Relaxed structures: P63/mmc MnTe(10-10) on F-43m ZnTe(100)

4 cells of MnTe(10-10) on 6 of ZnTe(100), with [1-210] along [01-1]; the film is strained by +4.6% and −1.8% in the plane and −1.3% along its normal. The learned potential PET-MAD placed the film on the substrate, for up to three pairs of terminations. DFT then relaxed up to 6 Å on each side of the interface, with the rest of the substrate held and the rest of the film rigid, and the same atoms of each slab alone.

The interface (56 Mn, 92 Te and 36 Zn atoms), relaxed in r2SCAN+rVV10:
184
Lattice="0 8.606 0 -12.909 -4.303 0 0 0 57.6" pbc="T T F"
Te -8.601 -2.168 7.045
Te -12.903 2.135 7.045
Te -4.298 2.135 7.045
Zn -10.175 -2.145 8.972
Zn -7.03 -2.142 8.977
Zn -11.333 2.161 8.977
Zn -5.872 2.158 8.972
Zn -2.727 2.161 8.977
Zn -1.569 6.461 8.972
Te -10.756 0.004 10.366
Te -6.455 0.009 10.368
Te -2.15 0.004 10.366
Te -10.758 4.312 10.368
Te -6.453 4.307 10.366
Te -2.152 4.312 10.368
Zn -8.606 0.021 11.907
Zn -4.302 -0.022 11.904
Zn 0 0.021 11.907
Zn -8.605 4.281 11.904
Zn -4.303 4.324 11.907
Zn 0.001 4.281 11.904
Te -8.606 -2.151 13.418
Te -8.606 2.151 13.418
Te -4.303 2.152 13.418
Te 0 2.151 13.418
Te -4.303 6.455 13.418
Te 0 6.455 13.418
Zn -10.758 -2.152 14.939
Zn -6.455 -2.151 14.939
Zn -10.758 2.151 14.939
Zn -6.455 2.151 14.939
Zn -2.151 2.151 14.939
Zn -2.151 6.455 14.939
Te -10.758 0 16.461
Te -6.455 0 16.461
Te -2.151 0 16.461
Te -10.758 4.303 16.461
Te -6.455 4.303 16.461
Te -2.151 4.303 16.461
Zn -8.606 0 17.982
Zn -4.303 0 17.982
Zn 0 0 17.982
Zn -8.606 4.303 17.982
Zn -4.303 4.303 17.982
Zn 0 4.303 17.982
Te -8.606 -2.151 19.503
Te -8.606 2.151 19.503
Te -4.303 2.152 19.503
Te 0 2.151 19.503
Te -4.303 6.455 19.503
Te 0 6.455 19.503
Zn -10.77 -2.154 20.982
Zn -10.769 2.149 20.985
Zn -2.138 2.148 20.975
Zn -6.458 6.452 21.042
Zn -6.43 2.149 21.082
Zn -2.149 6.453 21.1
Te -10.771 -0.006 22.482
Te -10.773 4.305 22.482
Te -6.411 -0.033 22.614
Te -2.212 0.099 22.604
Te -2.211 4.199 22.602
Te -6.411 4.33 22.614
Zn -12.908 -4.274 23.99
Zn -12.906 -0.04 23.988
Zn -8.63 -0.006 24.071
Zn -8.631 4.298 24.069
Zn -4.356 -0.303 24.354
Zn -4.356 4.598 24.352
Te -2.769 6.45 25.435
Te -8.865 -2.158 25.506
Te -9.025 2.146 25.473
Te -12.479 -0.076 26.537
Te -12.478 4.365 26.539
Te -5.602 0.141 26.678
Te -5.6 4.15 26.678
Mn -10.62 -2.156 27.665
Mn -10.67 2.146 27.701
Mn -7.38 2.147 27.7
Mn -1.037 6.447 27.748
Mn -7.302 -2.159 27.767
Mn -4.209 6.449 27.82
Mn -0.907 2.144 28.013
Mn -4.245 2.145 28.098
Te -9.027 -0.01 28.91
Te -9.027 4.298 28.91
Te -2.541 0.024 29.044
Te -2.541 4.264 29.044
Te -12.244 2.143 30.104
Te -12.155 -2.16 30.187
Te -5.796 6.446 30.181
Te -5.885 2.143 30.268
Mn -10.614 0.026 31.311
Mn -7.435 -0.036 31.337
Mn -10.615 4.26 31.311
Mn -7.435 4.322 31.337
Mn -4.187 0.001 31.383
Mn -0.929 -0.007 31.371
Mn -4.187 4.285 31.382
Mn -0.929 4.293 31.371
Te -9.021 -2.16 32.507
Te -9.021 2.143 32.507
Te -2.566 2.143 32.507
Te -2.566 6.446 32.507
Te -12.248 -0.01 33.709
Te -5.793 -0.01 33.709
Te -12.248 4.293 33.709
Te -5.793 4.293 33.709
Mn -10.634 -2.161 34.865
Mn -7.407 -2.162 34.865
Mn -10.634 2.142 34.865
Mn -7.407 2.141 34.865
Mn -4.18 2.142 34.865
Mn -0.952 2.141 34.865
Mn -4.18 6.445 34.865
Mn -0.952 6.444 34.865
Te -9.021 -0.009 36.022
Te -2.566 -0.009 36.022
Te -9.021 4.294 36.022
Te -2.566 4.294 36.022
Te -12.248 -2.162 37.225
Te -12.248 2.141 37.225
Te -5.793 2.141 37.225
Te -5.793 6.444 37.225
Mn -10.634 -0.01 38.381
Mn -7.407 -0.01 38.381
Mn -4.18 -0.01 38.381
Mn -0.952 -0.01 38.381
Mn -10.634 4.293 38.381
Mn -7.407 4.293 38.381
Mn -4.18 4.293 38.381
Mn -0.952 4.293 38.381
Te -9.021 -2.16 39.538
Te -9.021 2.143 39.538
Te -2.566 2.143 39.538
Te -2.566 6.446 39.538
Te -12.248 -0.01 40.741
Te -5.793 -0.01 40.741
Te -12.248 4.293 40.741
Te -5.793 4.293 40.741
Mn -10.634 -2.161 41.896
Mn -7.407 -2.162 41.896
Mn -10.634 2.142 41.896
Mn -7.407 2.141 41.896
Mn -4.18 2.142 41.896
Mn -0.952 2.141 41.896
Mn -4.18 6.445 41.896
Mn -0.952 6.444 41.896
Te -9.021 -0.009 43.053
Te -2.566 -0.009 43.053
Te -9.021 4.294 43.053
Te -2.566 4.294 43.053
Te -12.248 -2.162 44.256
Te -12.248 2.141 44.256
Te -5.793 2.141 44.256
Te -5.793 6.444 44.256
Mn -10.646 -0.007 45.472
Mn -7.398 -0.007 45.474
Mn -4.191 -0.007 45.472
Mn -0.943 -0.007 45.474
Mn -10.646 4.296 45.472
Mn -7.398 4.296 45.474
Mn -4.191 4.296 45.472
Mn -0.943 4.296 45.474
Te -9.018 -2.16 46.6
Te -9.018 2.143 46.6
Te -2.564 2.143 46.6
Te -2.564 6.446 46.6
Te -12.25 -0.01 47.998
Te -5.795 -0.01 47.998
Te -12.25 4.293 47.998
Te -5.795 4.293 47.998
Mn -10.488 -2.16 49.047
Mn -10.488 2.143 49.047
Mn -4.034 2.143 49.047
Mn -4.034 6.446 49.047
Mn -7.557 -2.155 49.055
Mn -7.557 2.148 49.055
Mn -1.102 2.148 49.055
Mn -1.102 6.451 49.055
Te -9.026 -0.008 50.423
Te -2.572 -0.008 50.423
Te -9.026 4.295 50.423
Te -2.572 4.295 50.423

The strained slab of P63/mmc MnTe(10-10) alone (56 Mn and 56 Te atoms), relaxed in r2SCAN+rVV10:
112
Lattice="0 8.606 0 -12.909 -4.303 0 0 0 38.4" pbc="T T F"
Te -12.249 -0.011 7.359
Te -5.795 -0.014 7.361
Te -12.249 4.292 7.359
Te -5.795 4.289 7.361
Mn -10.818 -2.162 8.659
Mn -7.226 -2.164 8.662
Mn -10.818 2.141 8.659
Mn -7.226 2.139 8.662
Mn -4.363 2.139 8.66
Mn -0.772 2.14 8.66
Mn -4.364 6.442 8.661
Mn -0.771 6.443 8.66
Te -9.022 -0.011 9.654
Te -2.567 -0.012 9.655
Te -9.022 4.292 9.654
Te -2.567 4.291 9.654
Te -12.248 -2.162 11.062
Te -12.248 2.141 11.062
Te -5.793 2.14 11.063
Te -5.794 6.443 11.063
Mn -10.608 -0.011 12.13
Mn -7.433 -0.011 12.131
Mn -4.154 -0.011 12.13
Mn -0.978 -0.011 12.13
Mn -10.608 4.293 12.13
Mn -7.433 4.292 12.13
Mn -4.154 4.292 12.13
Mn -0.978 4.292 12.13
Te -9.02 -2.163 13.326
Te -9.02 2.14 13.326
Te -2.565 2.14 13.326
Te -2.565 6.443 13.326
Te -12.247 -0.014 14.529
Te -5.792 -0.013 14.529
Te -12.247 4.289 14.529
Te -5.792 4.29 14.529
Mn -10.633 -2.164 15.684
Mn -7.406 -2.165 15.685
Mn -10.633 2.139 15.684
Mn -7.406 2.138 15.685
Mn -4.179 2.139 15.684
Mn -0.951 2.138 15.685
Mn -4.179 6.442 15.684
Mn -0.951 6.441 15.685
Te -9.02 -0.012 16.841
Te -2.565 -0.012 16.841
Te -9.02 4.291 16.841
Te -2.565 4.291 16.841
Te -12.247 -2.165 18.044
Te -12.247 2.138 18.044
Te -5.792 2.138 18.044
Te -5.792 6.441 18.044
Mn -10.633 -0.013 19.2
Mn -7.406 -0.013 19.2
Mn -4.179 -0.013 19.2
Mn -0.951 -0.013 19.2
Mn -10.633 4.29 19.2
Mn -7.406 4.29 19.2
Mn -4.179 4.29 19.2
Mn -0.951 4.29 19.2
Te -9.02 -2.163 20.357
Te -9.02 2.14 20.357
Te -2.565 2.14 20.357
Te -2.565 6.443 20.357
Te -12.247 -0.014 21.56
Te -5.792 -0.013 21.56
Te -12.247 4.289 21.56
Te -5.792 4.29 21.56
Mn -10.633 -2.164 22.716
Mn -7.406 -2.165 22.716
Mn -10.633 2.139 22.716
Mn -7.406 2.138 22.716
Mn -4.179 2.139 22.716
Mn -0.951 2.138 22.716
Mn -4.179 6.442 22.716
Mn -0.951 6.441 22.716
Te -9.02 -0.012 23.873
Te -2.565 -0.012 23.873
Te -9.02 4.291 23.873
Te -2.565 4.291 23.873
Te -12.247 -2.165 25.076
Te -12.247 2.138 25.076
Te -5.792 2.138 25.076
Te -5.792 6.441 25.076
Mn -10.645 -0.01 26.292
Mn -7.397 -0.01 26.293
Mn -4.19 -0.01 26.292
Mn -0.942 -0.01 26.293
Mn -10.645 4.293 26.292
Mn -7.397 4.293 26.293
Mn -4.19 4.293 26.292
Mn -0.942 4.293 26.293
Te -9.017 -2.163 27.42
Te -9.017 2.14 27.42
Te -2.563 2.14 27.42
Te -2.563 6.443 27.42
Te -12.249 -0.013 28.818
Te -5.794 -0.013 28.818
Te -12.249 4.29 28.818
Te -5.794 4.29 28.818
Mn -10.487 -2.163 29.867
Mn -7.556 -2.158 29.874
Mn -10.487 2.14 29.867
Mn -7.556 2.145 29.874
Mn -4.033 2.14 29.867
Mn -1.101 2.145 29.874
Mn -4.033 6.443 29.867
Mn -1.101 6.448 29.874
Te -9.025 -0.011 31.242
Te -2.571 -0.011 31.242
Te -9.025 4.292 31.242
Te -2.571 4.292 31.242

The interface (56 Mn, 92 Te and 36 Zn atoms), relaxed in r2SCAN+rVV10:
184
Lattice="0 8.606 0 -12.909 -4.303 0 0 0 56" pbc="T T F"
Te -8.602 -2.429 7.002
Te -12.907 -1.864 7.006
Zn -8.609 0.006 6.958
Zn -0.003 0.005 6.958
Te -12.905 1.874 7.002
Te -4.299 1.874 7.002
Te -8.604 2.439 7.006
Zn -4.306 4.308 6.958
Te -4.301 6.742 7.006
Zn -10.754 -2.151 8.595
Zn -6.452 -2.149 8.597
Zn -10.755 2.154 8.597
Zn -6.45 2.152 8.595
Zn -2.15 2.154 8.597
Zn -2.147 6.455 8.595
Te -10.744 0 10.132
Te -6.468 0.002 10.133
Te -2.138 0 10.132
Te -10.771 4.304 10.133
Te -6.441 4.303 10.132
Te -2.165 4.304 10.133
Zn -8.606 0 11.657
Zn -4.303 0 11.657
Zn 0 0 11.657
Zn -8.606 4.303 11.657
Zn -4.303 4.303 11.657
Zn 0 4.303 11.657
Te -8.606 -2.151 13.179
Te -8.606 2.151 13.179
Te -4.303 2.152 13.179
Te 0 2.151 13.179
Te -4.303 6.455 13.179
Te 0 6.455 13.179
Zn -10.758 -2.152 14.7
Zn -6.455 -2.151 14.7
Zn -10.758 2.151 14.7
Zn -6.455 2.151 14.7
Zn -2.151 2.151 14.7
Zn -2.151 6.455 14.7
Te -10.758 0 16.221
Te -6.455 0 16.221
Te -2.151 0 16.221
Te -10.758 4.303 16.221
Te -6.455 4.303 16.221
Te -2.151 4.303 16.221
Zn -8.606 0 17.743
Zn -4.303 0 17.743
Zn 0 0 17.743
Zn -8.606 4.303 17.743
Zn -4.303 4.303 17.743
Zn 0 4.303 17.743
Te -0.013 2.168 19.216
Te -0.01 6.438 19.215
Te -8.529 -2.166 19.287
Te -4.383 2.139 19.299
Te -8.528 2.165 19.287
Te -4.383 6.467 19.298
Zn -10.731 -2.184 20.7
Zn -2.191 2.118 20.729
Zn -10.728 2.184 20.701
Zn -2.188 6.491 20.725
Zn -6.462 2.144 21.007
Zn -6.463 6.447 21.006
Te -10.487 0 22.232
Te -11.086 4.303 22.215
Zn -0.004 4.308 22.155
Te -1.845 0.001 22.254
Te -2.43 4.307 22.266
Te -6.648 -0.007 22.635
Te -6.3 4.296 22.645
Zn -4.184 -0.025 23.137
Zn -8.767 4.314 23.142
Te -9.579 -2.217 25.159
Te -3.457 2.092 25.159
Te -9.58 2.209 25.159
Te -3.461 6.519 25.161
Mn -11.15 0.003 26.32
Mn -8.167 -0.002 26.318
Mn -1.871 0.002 26.321
Mn -11.165 4.298 26.328
Mn -4.879 4.302 26.304
Mn -1.887 4.294 26.302
Mn -4.812 0.003 26.514
Mn -8.23 4.301 26.517
Te -0.061 2.173 27.263
Te -0.066 6.429 27.261
Te -6.521 -2.152 27.488
Te -6.521 2.152 27.487
Te -9.751 0 28.724
Te -3.288 4.304 28.713
Te -3.229 0.001 28.794
Te -9.81 4.302 28.797
Mn -11.389 -2.132 29.819
Mn -11.389 2.133 29.819
Mn -1.655 2.173 29.816
Mn -1.655 6.435 29.816
Mn -8.133 -2.149 29.867
Mn -8.133 2.15 29.867
Mn -4.907 2.157 29.865
Mn -4.907 6.453 29.865
Te -6.521 0.001 31.001
Te -0.066 0.001 31.001
Te -6.521 4.304 31.001
Te -0.066 4.304 31.001
Te -9.748 -2.153 32.204
Te -9.748 2.15 32.204
Te -3.293 2.15 32.204
Te -3.293 6.453 32.204
Mn -11.361 -0.001 33.36
Mn -8.134 -0.001 33.359
Mn -4.907 -0.001 33.36
Mn -1.68 -0.001 33.359
Mn -11.361 4.302 33.36
Mn -8.134 4.302 33.359
Mn -4.907 4.302 33.36
Mn -1.68 4.302 33.359
Te -6.521 -2.151 34.516
Te -6.521 2.152 34.516
Te -0.066 2.152 34.516
Te -0.066 6.455 34.516
Te -9.748 -0.001 35.719
Te -3.293 -0.001 35.719
Te -9.748 4.302 35.719
Te -3.293 4.302 35.719
Mn -11.361 -2.152 36.875
Mn -8.134 -2.152 36.875
Mn -11.361 2.15 36.875
Mn -8.134 2.151 36.875
Mn -4.907 2.151 36.875
Mn -1.68 2.151 36.875
Mn -4.907 6.453 36.875
Mn -1.68 6.454 36.875
Te -6.521 0.001 38.032
Te -0.066 0.001 38.032
Te -6.521 4.304 38.032
Te -0.066 4.304 38.032
Te -9.748 -2.153 39.235
Te -9.748 2.15 39.235
Te -3.293 2.15 39.235
Te -3.293 6.453 39.235
Mn -11.361 -0.001 40.391
Mn -8.134 -0.001 40.391
Mn -4.907 -0.001 40.391
Mn -1.68 -0.001 40.391
Mn -11.361 4.302 40.391
Mn -8.134 4.302 40.391
Mn -4.907 4.302 40.391
Mn -1.68 4.302 40.391
Te -6.521 -2.151 41.547
Te -6.521 2.152 41.547
Te -0.066 2.152 41.547
Te -0.066 6.455 41.547
Te -9.748 -0.001 42.75
Te -3.293 -0.001 42.75
Te -9.748 4.302 42.75
Te -3.293 4.302 42.75
Mn -11.352 -2.15 43.968
Mn -8.146 -2.15 43.967
Mn -11.352 2.154 43.968
Mn -8.146 2.153 43.967
Mn -4.898 2.153 43.968
Mn -1.691 2.153 43.967
Mn -4.898 6.456 43.968
Mn -1.691 6.456 43.967
Te -6.518 0.001 45.094
Te -0.064 0.001 45.094
Te -6.518 4.304 45.094
Te -0.064 4.304 45.094
Te -9.75 -2.152 46.493
Te -9.75 2.151 46.493
Te -3.295 2.151 46.493
Te -3.295 6.454 46.493
Mn -11.511 0.006 47.549
Mn -7.988 0.001 47.541
Mn -5.057 0.006 47.549
Mn -1.534 0.001 47.541
Mn -11.511 4.309 47.549
Mn -7.988 4.304 47.541
Mn -5.057 4.309 47.549
Mn -1.534 4.304 47.541
Te -6.526 -2.15 48.917
Te -6.526 2.153 48.917
Te -0.072 2.153 48.917
Te -0.072 6.456 48.917
